Relaxed structures from a DFT study of these cases:
- Al in place of one Si atom in the top plane of the Si-terminated C49-TiSi2(021) surface; axes a < c < b
- Al in place of one Si atom 0.3 Å below the Si-terminated C49-TiSi2(021) surface; axes a < c < b
- Al in place of one Si atom 5.1 Å below the Si-terminated C49-TiSi2(021) surface; axes a < c < b
- Al in place of one Si atom 5.4 Å below the Si-terminated C49-TiSi2(021) surface; axes a < c < b

They can include metastable forms, forms that only their symmetry keeps from distorting, and reference structures, such as a clean host or a free molecule. Many lattices were held, and may come from another functional. Learned potentials proposed many of the starting structures, and made any amorphous part.

A slab (48 Si and 24 Ti atoms), relaxed in rev-vdW-DF2 with the first 24 atoms held:
72
Lattice="9.3262 0 0 -3.2944 8.7249 0 0 0 25.3" pbc="T T F"
Si 5.663 0.383 5.5
Si 7.674 3.291 5.5
Si 0.358 6.2 5.5
Si 3.088 2.163 5.871
Si 5.099 5.072 5.871
Si -2.217 7.98 5.871
Ti 8.273 0.728 6.526
Ti 0.958 3.636 6.526
Ti 2.968 6.545 6.526
Ti 5.544 2.615 6.798
Ti -1.771 5.523 6.798
Ti 0.239 8.431 6.798
Si 1.403 1.179 7.454
Si 3.414 4.087 7.454
Si 5.425 6.996 7.454
Si 6.144 0.051 7.824
Si 8.154 2.959 7.824
Si 0.839 5.868 7.824
Si 4.296 1.328 8.66
Si 6.307 4.237 8.66
Si -1.009 7.145 8.66
Si 9.037 0.2 9.031
Si 1.721 3.109 9.031
Si 3.732 6.017 9.031
Ti 6.914 1.668 9.7
Ti -0.402 4.576 9.7
Ti 1.609 7.484 9.7
Ti 2.175 0.646 10.008
Ti 4.185 3.554 10.008
Ti 6.196 6.462 10.008
Si 0.048 2.116 10.63
Si 2.059 5.024 10.63
Si 4.07 7.932 10.63
Si 4.78 0.994 10.986
Si 6.791 3.902 10.986
Si -0.525 6.81 10.986
Si 2.959 2.253 11.875
Si 4.969 5.161 11.875
Si -2.346 8.069 11.875
Si 7.669 1.145 12.226
Si 0.354 4.054 12.226
Si 2.365 6.962 12.226
Ti 5.552 2.609 12.845
Ti -1.764 5.518 12.845
Ti 0.247 8.426 12.845
Ti 0.811 1.588 13.131
Ti 2.822 4.497 13.131
Ti 4.833 7.405 13.131
Si 5.995 0.154 13.816
Si 8.006 3.062 13.816
Si 0.69 5.97 13.816
Si 3.495 1.882 14.216
Si 5.506 4.79 14.216
Si -1.81 7.699 14.216
Si 8.945 0.263 14.99
Si 1.63 3.172 14.99
Si 3.64 6.08 14.99
Si 6.275 2.109 15.484
Si -1.041 5.018 15.484
Si 0.97 7.926 15.484
Ti 2.115 0.687 16.006
Ti 4.126 3.595 16.006
Ti 6.136 6.504 16.006
Ti -0.539 2.522 16.264
Ti 1.471 5.43 16.264
Ti 3.482 8.339 16.264
Si 4.681 1.062 17.04
Si 6.692 3.971 17.04
Si -0.624 6.879 17.04
Si 9.149 0.122 17.312
Si 1.834 3.031 17.312
Si 3.844 5.939 17.312

A slab (1 Al, 47 Si and 24 Ti atoms), relaxed in rev-vdW-DF2 with the first 24 atoms held:
72
Lattice="9.3262 0 0 -3.2944 8.7249 0 0 0 25.3" pbc="T T F"
Si 5.663 0.383 5.5
Si 7.674 3.291 5.5
Si 0.358 6.2 5.5
Si 3.088 2.163 5.871
Si 5.099 5.072 5.871
Si -2.217 7.98 5.871
Ti 8.273 0.728 6.526
Ti 0.958 3.636 6.526
Ti 2.968 6.545 6.526
Ti 5.544 2.615 6.798
Ti -1.771 5.523 6.798
Ti 0.239 8.431 6.798
Si 1.403 1.179 7.454
Si 3.414 4.087 7.454
Si 5.425 6.996 7.454
Si 6.144 0.051 7.824
Si 8.154 2.959 7.824
Si 0.839 5.868 7.824
Si 4.296 1.328 8.66
Si 6.307 4.237 8.66
Si -1.009 7.145 8.66
Si 9.037 0.2 9.031
Si 1.721 3.109 9.031
Si 3.732 6.017 9.031
Ti 6.913 1.668 9.702
Ti -0.402 4.577 9.702
Ti 1.609 7.484 9.699
Ti 2.173 0.647 10.007
Ti 4.186 3.553 10.006
Ti 6.197 6.462 10.006
Si 0.046 2.117 10.631
Si 2.06 5.024 10.635
Si 4.07 7.932 10.635
Si 4.777 0.995 10.985
Si 6.79 3.903 10.987
Si -0.527 6.812 10.985
Si 2.952 2.259 11.869
Si 4.962 5.166 11.862
Si -2.354 8.073 11.869
Si 7.667 1.145 12.229
Si 0.354 4.056 12.229
Si 2.367 6.96 12.233
Ti 5.549 2.607 12.848
Ti -1.763 5.521 12.848
Ti 0.248 8.425 12.838
Ti 0.804 1.593 13.131
Ti 2.828 4.503 13.14
Ti 4.828 7.397 13.14
Si 5.998 0.148 13.819
Si 8.001 3.065 13.824
Si 0.696 5.97 13.819
Si 3.482 1.866 14.199
Si 5.488 4.803 14.195
Si -1.799 7.717 14.199
Si 8.945 0.274 14.988
Si 1.62 3.169 14.988
Si 3.668 6.061 15.083
Si 6.285 2.104 15.483
Si -1.032 5.01 15.483
Si 0.984 7.917 15.494
Ti 4.134 3.542 15.943
Ti 6.189 6.515 15.942
Ti 2.117 0.686 16.018
Ti -0.531 2.516 16.296
Ti 1.461 5.425 16.273
Ti 3.483 8.351 16.272
Si 4.688 1.063 17.028
Si 6.641 4.006 17.02
Si -0.622 6.872 17.028
Si 9.132 0.081 17.309
Si 1.867 3.062 17.31
Al 3.89 5.908 17.568

A slab (1 Al, 47 Si and 24 Ti atoms), relaxed in rev-vdW-DF2 with the first 24 atoms held:
72
Lattice="9.3262 0 0 -3.2944 8.7249 0 0 0 25.3" pbc="T T F"
Si 5.663 0.383 5.5
Si 7.674 3.291 5.5
Si 0.358 6.2 5.5
Si 3.088 2.163 5.871
Si 5.099 5.072 5.871
Si -2.217 7.98 5.871
Ti 8.273 0.728 6.526
Ti 0.958 3.636 6.526
Ti 2.968 6.545 6.526
Ti 5.544 2.615 6.798
Ti -1.771 5.523 6.798
Ti 0.239 8.431 6.798
Si 1.403 1.179 7.454
Si 3.414 4.087 7.454
Si 5.425 6.996 7.454
Si 6.144 0.051 7.824
Si 8.154 2.959 7.824
Si 0.839 5.868 7.824
Si 4.296 1.328 8.66
Si 6.307 4.237 8.66
Si -1.009 7.145 8.66
Si 9.037 0.2 9.031
Si 1.721 3.109 9.031
Si 3.732 6.017 9.031
Ti 6.915 1.667 9.705
Ti -0.401 4.575 9.705
Ti 1.611 7.483 9.706
Ti 2.173 0.647 10.01
Ti 4.188 3.555 10.003
Ti 6.196 6.459 10.003
Si 0.047 2.117 10.631
Si 2.06 5.025 10.635
Si 4.069 7.931 10.635
Si 4.776 1 10.988
Si 6.784 3.906 10.99
Si -0.532 6.812 10.988
Si 4.949 5.175 11.848
Si 2.945 2.272 11.856
Si -2.369 8.076 11.856
Si 7.673 1.144 12.219
Si 0.356 4.051 12.219
Si 2.367 6.96 12.233
Ti 0.236 8.433 12.837
Ti 5.544 2.612 12.855
Ti -1.769 5.524 12.855
Ti 0.808 1.591 13.143
Ti 2.838 4.507 13.155
Ti 4.829 7.386 13.155
Si 6.01 0.152 13.811
Si 8.006 3.061 13.812
Si 0.697 5.957 13.811
Si 3.459 1.894 14.184
Si 5.445 4.832 14.179
Si -1.834 7.728 14.184
Si 8.932 0.265 14.992
Si 1.624 3.183 14.992
Si 3.686 6.048 15.213
Si 0.971 7.925 15.374
Si 6.315 2.105 15.476
Si -1.023 4.982 15.476
Ti 2.11 0.69 16.016
Ti 4.165 3.554 15.97
Ti 6.189 6.481 15.97
Ti 1.446 5.442 16.233
Ti 3.462 8.358 16.233
Ti -0.507 2.5 16.274
Si 4.61 1.177 16.951
Si 6.678 3.98 17.014
Si -0.756 6.905 16.951
Si 9.097 0.054 17.312
Si 1.879 3.104 17.312
Al 1.43 7.608 17.97

A slab (1 Al, 47 Si and 24 Ti atoms), relaxed in rev-vdW-DF2 with the first 24 atoms held:
72
Lattice="9.3262 0 0 -3.2944 8.7249 0 0 0 25.3" pbc="T T F"
Si 5.663 0.383 5.5
Si 7.674 3.291 5.5
Si 0.358 6.2 5.5
Si 3.088 2.163 5.871
Si 5.099 5.072 5.871
Si -2.217 7.98 5.871
Ti 8.273 0.728 6.526
Ti 0.958 3.636 6.526
Ti 2.968 6.545 6.526
Ti 5.544 2.615 6.798
Ti -1.771 5.523 6.798
Ti 0.239 8.431 6.798
Si 1.403 1.179 7.454
Si 3.414 4.087 7.454
Si 5.425 6.996 7.454
Si 6.144 0.051 7.824
Si 8.154 2.959 7.824
Si 0.839 5.868 7.824
Si 4.296 1.328 8.66
Si 6.307 4.237 8.66
Si -1.009 7.145 8.66
Si 9.037 0.2 9.031
Si 1.721 3.109 9.031
Si 3.732 6.017 9.031
Ti 6.913 1.67 9.698
Ti -0.405 4.578 9.699
Ti 1.607 7.485 9.698
Ti 2.174 0.647 10.007
Ti 4.184 3.554 10.007
Ti 6.193 6.464 10.003
Si 0.048 2.118 10.634
Si 2.057 5.023 10.635
Si 4.064 7.936 10.631
Si 4.781 0.993 10.986
Si 6.79 3.903 10.986
Si -0.527 6.811 10.986
Si 2.966 2.248 11.885
Si 4.966 5.169 11.865
Si -2.356 8.07 11.865
Si 7.668 1.152 12.227
Si 0.356 4.052 12.233
Si 2.357 6.961 12.227
Ti 5.553 2.616 12.845
Ti -1.759 5.515 12.844
Ti 0.241 8.423 12.844
Ti 0.814 1.588 13.129
Ti 2.823 4.494 13.129
Ti 4.817 7.416 13.128
Si 5.979 0.165 13.827
Si 8.002 3.064 13.836
Si 0.687 5.973 13.836
Si 3.513 1.87 14.24
Si 5.511 4.811 14.193
Si -1.827 7.687 14.193
Si 8.931 0.268 14.981
Si 1.633 3.17 14.996
Si 3.632 6.092 14.981
Si 6.287 2.1 15.486
Si -1.035 5.014 15.519
Si 0.983 7.919 15.485
Ti 2.067 0.648 15.96
Ti 4.146 3.655 15.96
Ti 6.137 6.503 15.997
Ti -0.517 2.52 16.283
Ti 1.481 5.41 16.283
Ti 3.501 8.325 16.275
Si 6.664 3.922 17.052
Si -0.588 6.923 17.052
Al 4.61 1.111 17.21
Si 9.148 0.107 17.302
Si 1.926 2.967 17.315
Si 3.858 5.946 17.302

A slab (1 Al, 47 Si and 24 Ti atoms), relaxed in rev-vdW-DF2 with the first 24 atoms held:
72
Lattice="9.3262 0 0 -3.2944 8.7249 0 0 0 25.3" pbc="T T F"
Si 5.663 0.383 5.5
Si 7.674 3.291 5.5
Si 0.358 6.2 5.5
Si 3.088 2.163 5.871
Si 5.099 5.072 5.871
Si -2.217 7.98 5.871
Ti 8.273 0.728 6.526
Ti 0.958 3.636 6.526
Ti 2.968 6.545 6.526
Ti 5.544 2.615 6.798
Ti -1.771 5.523 6.798
Ti 0.239 8.431 6.798
Si 1.403 1.179 7.454
Si 3.414 4.087 7.454
Si 5.425 6.996 7.454
Si 6.144 0.051 7.824
Si 8.154 2.959 7.824
Si 0.839 5.868 7.824
Si 4.296 1.328 8.66
Si 6.307 4.237 8.66
Si -1.009 7.145 8.66
Si 9.037 0.2 9.031
Si 1.721 3.109 9.031
Si 3.732 6.017 9.031
Ti 6.906 1.673 9.649
Ti -0.408 4.587 9.697
Ti 1.597 7.486 9.697
Ti 2.177 0.649 10.002
Ti 4.184 3.555 10.001
Ti 6.194 6.459 10.002
Si 0.059 2.127 10.622
Si 2.053 5.028 10.63
Si 4.063 7.918 10.622
Si 4.819 1.001 11.003
Si 6.797 3.863 11.004
Si -0.55 6.827 10.989
Si 2.971 2.258 11.868
Si 4.969 5.148 11.868
Si -2.395 8.103 11.868
Al 7.655 1.156 12.223
Si 0.337 4.065 12.227
Si 2.348 6.974 12.227
Ti -1.78 5.535 12.847
Ti 0.225 8.435 12.847
Ti 5.503 2.643 12.883
Ti 0.847 1.622 13.146
Ti 2.809 4.505 13.137
Ti 4.814 7.36 13.146
Si 5.967 0.156 13.834
Si 7.994 3.087 13.834
Si 0.672 5.983 13.819
Si 3.458 1.897 14.221
Si 5.478 4.819 14.221
Si -1.845 7.723 14.208
Si 8.896 0.298 14.956
Si 1.608 3.197 15.008
Si 3.609 6.091 15.008
Si 6.255 2.124 15.504
Si -1.062 5.035 15.486
Si 0.947 7.941 15.485
Ti 2.088 0.696 16.009
Ti 4.111 3.605 16.017
Ti 6.118 6.526 16.009
Ti -0.557 2.543 16.293
Ti 1.445 5.449 16.281
Ti 3.456 8.348 16.292
Si 4.653 1.071 17.048
Si 6.673 3.994 17.048
Si -0.65 6.897 17.043
Si 9.122 0.141 17.289
Si 1.817 3.048 17.327
Si 3.823 5.949 17.326

A slab (1 Al, 47 Si and 24 Ti atoms), relaxed in rev-vdW-DF2 with the first 24 atoms held:
72
Lattice="9.3262 0 0 -3.2944 8.7249 0 0 0 25.3" pbc="T T F"
Si 5.663 0.383 5.5
Si 7.674 3.291 5.5
Si 0.358 6.2 5.5
Si 3.088 2.163 5.871
Si 5.099 5.072 5.871
Si -2.217 7.98 5.871
Ti 8.273 0.728 6.526
Ti 0.958 3.636 6.526
Ti 2.968 6.545 6.526
Ti 5.544 2.615 6.798
Ti -1.771 5.523 6.798
Ti 0.239 8.431 6.798
Si 1.403 1.179 7.454
Si 3.414 4.087 7.454
Si 5.425 6.996 7.454
Si 6.144 0.051 7.824
Si 8.154 2.959 7.824
Si 0.839 5.868 7.824
Si 4.296 1.328 8.66
Si 6.307 4.237 8.66
Si -1.009 7.145 8.66
Si 9.037 0.2 9.031
Si 1.721 3.109 9.031
Si 3.732 6.017 9.031
Ti 6.919 1.664 9.712
Ti -0.408 4.587 9.703
Ti 1.597 7.487 9.703
Ti 2.21 0.672 9.964
Ti 4.18 3.558 10.017
Ti 6.184 6.42 9.964
Si 2.048 5.032 10.637
Si 0.057 2.112 10.651
Si 4.076 7.925 10.652
Si 4.774 1.002 10.995
Si 6.781 3.905 10.995
Si -0.598 6.861 10.988
Al -2.516 8.187 11.788
Si 2.938 2.25 11.887
Si 4.964 5.182 11.887
Si 0.332 4.082 12.234
Si 2.33 6.972 12.234
Si 7.66 1.152 12.252
Ti 5.526 2.627 12.86
Ti -1.795 5.534 12.858
Ti 0.221 8.449 12.858
Ti 2.806 4.508 13.144
Ti 0.791 1.659 13.197
Ti 4.759 7.399 13.197
Si 5.96 0.169 13.83
Si 7.979 3.09 13.83
Si 0.658 5.993 13.83
Si 3.463 1.905 14.237
Si 5.473 4.813 14.237
Si -1.897 7.759 14.167
Si 8.903 0.292 15.019
Si 1.608 3.212 15.023
Si 3.595 6.087 15.023
Si 6.249 2.127 15.497
Si -1.072 5.049 15.491
Si 0.93 7.944 15.491
Ti 2.079 0.702 16.024
Ti 4.102 3.611 16.033
Ti 6.11 6.532 16.024
Ti -0.567 2.548 16.289
Ti 1.438 5.454 16.305
Ti 3.448 8.356 16.289
Si 4.649 1.079 17.047
Si 6.665 3.994 17.047
Si -0.657 6.902 17.051
Si 9.112 0.148 17.34
Si 1.803 3.05 17.339
Si 3.815 5.962 17.339
